Relaxed point defects in Bi3Te2S (P-3m1)

Each is one defect in a periodic cell, named by the atoms that it adds and removes. Nearby atoms may have rearranged, and its site needn't be the most stable one. Unless it was free, the lattice is the bulk crystal's, which may come from another functional.

One interstitial Zn atom (Bi42S14Te28Zn, charge +2), relaxed in HSE06:
85
Lattice="8.6349 7.478 0 10.7936 -3.739 0 -4.3175 0 -24.0447" pbc="T T T"
Zn -2.189 1.274 -23.578
S 6.72 -1.348 -22.629
S -0.286 2.365 -22.612
S 4.28 2.519 -22.573
S 6.434 6.567 -22.595
S 2.029 -1.184 -22.545
S 8.613 2.433 -22.547
S 12.983 2.601 -22.544
Bi 4.034 0.097 -21.336
Bi 6.474 3.535 -21.331
Bi 10.726 3.779 -21.334
Bi 2.277 3.954 -21.337
Bi -0.079 0.034 -21.23
Bi 8.615 0.016 -21.239
Bi 15.059 3.815 -21.237
Te 4.298 4.963 -19.358
Te 4.245 -2.429 -19.279
Te 2.173 1.311 -19.332
Te 6.398 1.28 -19.333
Te 10.822 1.276 -19.294
Te 8.575 4.965 -19.285
Te 8.595 -2.476 -19.184
Bi 2.113 -1.22 -17.258
Bi 8.605 2.524 -17.26
Bi 12.914 2.524 -17.252
Bi 6.422 -1.263 -17.178
Bi 4.281 2.524 -17.179
Bi -0.074 2.558 -17.187
Bi 6.478 6.279 -17.171
Te -0.033 0.013 -15.476
Te 4.252 -0.002 -15.485
Te 8.586 0.011 -15.49
Te 6.473 3.715 -15.475
Te 10.766 3.746 -15.523
Te 15.072 3.737 -15.471
Te 2.121 3.766 -15.48
Bi 8.613 -2.48 -12.859
Bi 2.136 1.25 -12.861
Bi 10.782 1.251 -12.857
Bi 4.31 4.993 -12.866
Bi 8.627 4.981 -12.866
Bi 12.951 4.992 -12.868
Bi 6.46 1.235 -12.85
Bi 2.148 -1.269 -11.188
Bi 6.456 -1.272 -11.166
Bi 10.77 -1.261 -11.177
Bi 4.293 2.477 -11.194
Bi 8.616 2.477 -11.182
Bi 12.938 2.478 -11.186
Bi 6.473 6.216 -11.185
Te 4.324 0.005 -8.552
Te 12.927 -0.03 -8.553
Te 15.116 3.722 -8.562
Te 0.032 -0.034 -8.548
Te 8.642 -0.022 -8.54
Te 6.483 3.716 -8.543
Te 10.799 3.718 -8.534
Bi 15.093 1.178 -6.85
Bi 8.679 -2.553 -6.836
Bi 2.175 1.205 -6.768
Bi 6.485 1.215 -6.782
Bi 10.794 1.189 -6.777
Bi 8.665 4.936 -6.781
Bi 12.959 4.978 -6.834
Te 6.519 -1.306 -4.77
Te 10.785 -1.299 -4.768
Te 4.316 2.456 -4.768
Te 12.941 2.496 -4.765
Te 6.437 6.149 -4.76
Te 10.794 6.185 -4.775
Te 8.628 2.449 -4.722
Bi 4.497 -0.133 -2.764
Bi 12.986 0.107 -2.776
Bi 8.508 7.331 -2.764
Bi 8.706 -0.056 -2.689
Bi 6.492 3.651 -2.685
Bi 10.823 3.713 -2.687
Bi 15.142 3.675 -2.666
S 2.157 1.197 -1.781
S 8.635 -2.579 -1.471
S 6.512 1.156 -1.482
S 10.816 1.231 -1.492
S 15.098 1.214 -1.474
S 8.601 4.922 -1.486
S 12.988 4.938 -1.475

One interstitial Zn atom (Bi42S14Te28Zn), relaxed in HSE06:
85
Lattice="8.6349 7.478 0 10.7936 -3.739 0 -4.3175 0 -24.0447" pbc="T T T"
Bi 15.099 3.762 -22.879
S 6.461 -0.927 -22.737
S 12.659 2.367 -22.726
S 6.745 6.111 -22.749
S 2.176 -1.196 -22.559
S -0.04 2.507 -22.566
S 4.295 2.547 -22.556
S 8.625 2.536 -22.581
Bi 0.013 0.005 -21.378
Bi 4.293 0.101 -21.379
Bi 8.568 0.056 -21.39
Bi 10.762 3.741 -21.378
Bi 2.063 3.765 -21.387
Bi 6.483 3.794 -21.382
Zn 15.093 3.772 -20.195
Te 4.296 -2.448 -19.283
Te 8.639 -2.448 -19.3
Te 2.152 1.277 -19.254
Te 6.477 1.277 -19.267
Te 10.788 1.279 -19.272
Te 4.307 4.995 -19.297
Te 8.621 5.013 -19.276
Bi 8.618 2.523 -17.264
Bi 2.142 -1.213 -17.222
Bi 6.474 -1.206 -17.238
Bi -0.008 2.518 -17.2
Bi 4.294 2.511 -17.22
Bi 12.914 2.528 -17.234
Bi 6.466 6.245 -17.235
Te -0.013 -0.005 -15.49
Te 4.308 -0.006 -15.496
Te 8.617 0.016 -15.491
Te 10.771 3.739 -15.489
Te 15.101 3.741 -15.502
Te 2.14 3.754 -15.484
Te 6.47 3.752 -15.494
Bi 8.631 -2.479 -12.814
Bi 2.158 1.26 -12.809
Bi 6.474 1.266 -12.809
Bi 10.788 1.257 -12.814
Bi 4.326 5.002 -12.814
Bi 8.638 4.995 -12.798
Bi 12.948 4.994 -12.822
Bi 2.163 -1.254 -11.11
Bi 6.465 -1.253 -11.123
Bi 10.788 -1.257 -11.115
Bi 4.31 2.489 -11.114
Bi 8.631 2.48 -11.108
Bi 12.945 2.481 -11.124
Bi 6.472 6.228 -11.109
Te 4.323 -0.003 -8.454
Te 8.651 -0.021 -8.453
Te 0.013 -0.005 -8.445
Te 12.971 -0.013 -8.446
Te 6.497 3.737 -8.447
Te 10.807 3.734 -8.444
Te 15.117 3.736 -8.443
Bi 8.661 -2.536 -6.692
Bi 2.171 1.207 -6.686
Bi 6.492 1.209 -6.727
Bi 10.812 1.204 -6.707
Bi 15.135 1.218 -6.707
Bi 8.652 4.957 -6.685
Bi 12.959 4.958 -6.7
Te 6.489 -1.277 -4.67
Te 10.783 -1.298 -4.661
Te 4.33 2.453 -4.674
Te 8.637 2.47 -4.677
Te 12.965 2.461 -4.689
Te 6.51 6.195 -4.662
Te 10.784 6.226 -4.658
Bi 4.384 -0.059 -2.613
Bi 8.664 -0.017 -2.609
Bi 13.011 -0.033 -2.631
Bi 6.502 3.678 -2.602
Bi 10.835 3.664 -2.623
Bi 15.123 3.696 -2.627
Bi 0.039 -0.04 -2.533
S 8.597 -2.487 -1.417
S 2.231 1.233 -1.425
S 6.488 1.206 -1.394
S 10.813 1.246 -1.434
S 15.094 1.179 -1.434
S 8.653 4.893 -1.402
S 13.007 4.916 -1.434

One interstitial Zn atom (Bi42S14Te28Zn, charge +1, atomic moments summing to 0.7 μB), loosely relaxed in HSE06:
85
Lattice="8.6349 7.478 0 10.7936 -3.739 0 -4.3175 0 -24.0447" pbc="T T T"
Zn -2.185 1.278 -23.565
S 6.713 -1.352 -22.624
S -0.287 2.373 -22.597
S 8.61 2.422 -22.552
S 4.274 2.51 -22.577
S 6.437 6.556 -22.595
S 2.02 -1.182 -22.544
S 12.981 2.602 -22.533
Bi 4.06 0.093 -21.365
Bi 10.721 3.784 -21.352
Bi 6.483 3.504 -21.337
Bi 2.282 3.956 -21.339
Bi -0.082 0.024 -21.217
Bi 8.609 0.009 -21.221
Bi 15.069 3.801 -21.228
Te 4.302 4.954 -19.366
Te 4.234 -2.436 -19.282
Te 2.188 1.296 -19.345
Te 6.383 1.281 -19.325
Te 10.811 1.273 -19.292
Te 8.555 4.964 -19.286
Te 8.592 -2.477 -19.168
Bi 2.093 -1.22 -17.283
Bi 8.61 2.511 -17.269
Bi 12.909 2.536 -17.271
Bi 6.405 -1.258 -17.206
Bi -0.051 2.549 -17.209
Bi 4.261 2.523 -17.181
Bi 6.472 6.256 -17.166
Te -0.035 0.002 -15.487
Te 4.235 0.005 -15.506
Te 8.591 -0.004 -15.521
Te 6.459 3.704 -15.483
Te 10.769 3.747 -15.542
Te 15.05 3.743 -15.492
Te 2.135 3.78 -15.484
Bi 8.61 -2.481 -12.863
Bi 6.459 1.232 -12.852
Bi 2.134 1.251 -12.859
Bi 10.775 1.253 -12.86
Bi 4.309 4.986 -12.865
Bi 8.618 4.981 -12.874
Bi 12.942 4.993 -12.859
Bi 2.136 -1.271 -11.173
Bi 6.458 -1.275 -11.152
Bi 10.766 -1.258 -11.166
Bi 4.299 2.471 -11.172
Bi 8.615 2.478 -11.17
Bi 12.938 2.474 -11.174
Bi 6.473 6.214 -11.167
Te 15.118 3.732 -8.551
Te 0.032 -0.032 -8.541
Te 4.326 0.013 -8.541
Te 8.649 -0.016 -8.534
Te 12.932 -0.025 -8.543
Te 6.488 3.723 -8.533
Te 10.804 3.721 -8.532
Bi 8.68 -2.546 -6.836
Bi 2.174 1.197 -6.765
Bi 6.487 1.222 -6.784
Bi 10.798 1.187 -6.775
Bi 15.089 1.184 -6.842
Bi 8.67 4.934 -6.778
Bi 12.961 4.976 -6.828
Te 6.53 -1.296 -4.769
Te 10.79 -1.289 -4.766
Te 4.328 2.463 -4.774
Te 12.943 2.504 -4.765
Te 6.446 6.16 -4.763
Te 10.8 6.19 -4.769
Te 8.639 2.459 -4.724
Bi 4.501 -0.133 -2.763
Bi 12.989 0.107 -2.772
Bi 8.506 7.333 -2.77
Bi 8.702 -0.051 -2.689
Bi 6.491 3.657 -2.688
Bi 10.82 3.714 -2.676
Bi 15.146 3.683 -2.667
S 2.164 1.201 -1.783
S 8.633 -2.565 -1.471
S 6.518 1.166 -1.48
S 10.822 1.232 -1.49
S 15.112 1.22 -1.472
S 8.604 4.928 -1.485
S 13 4.941 -1.468
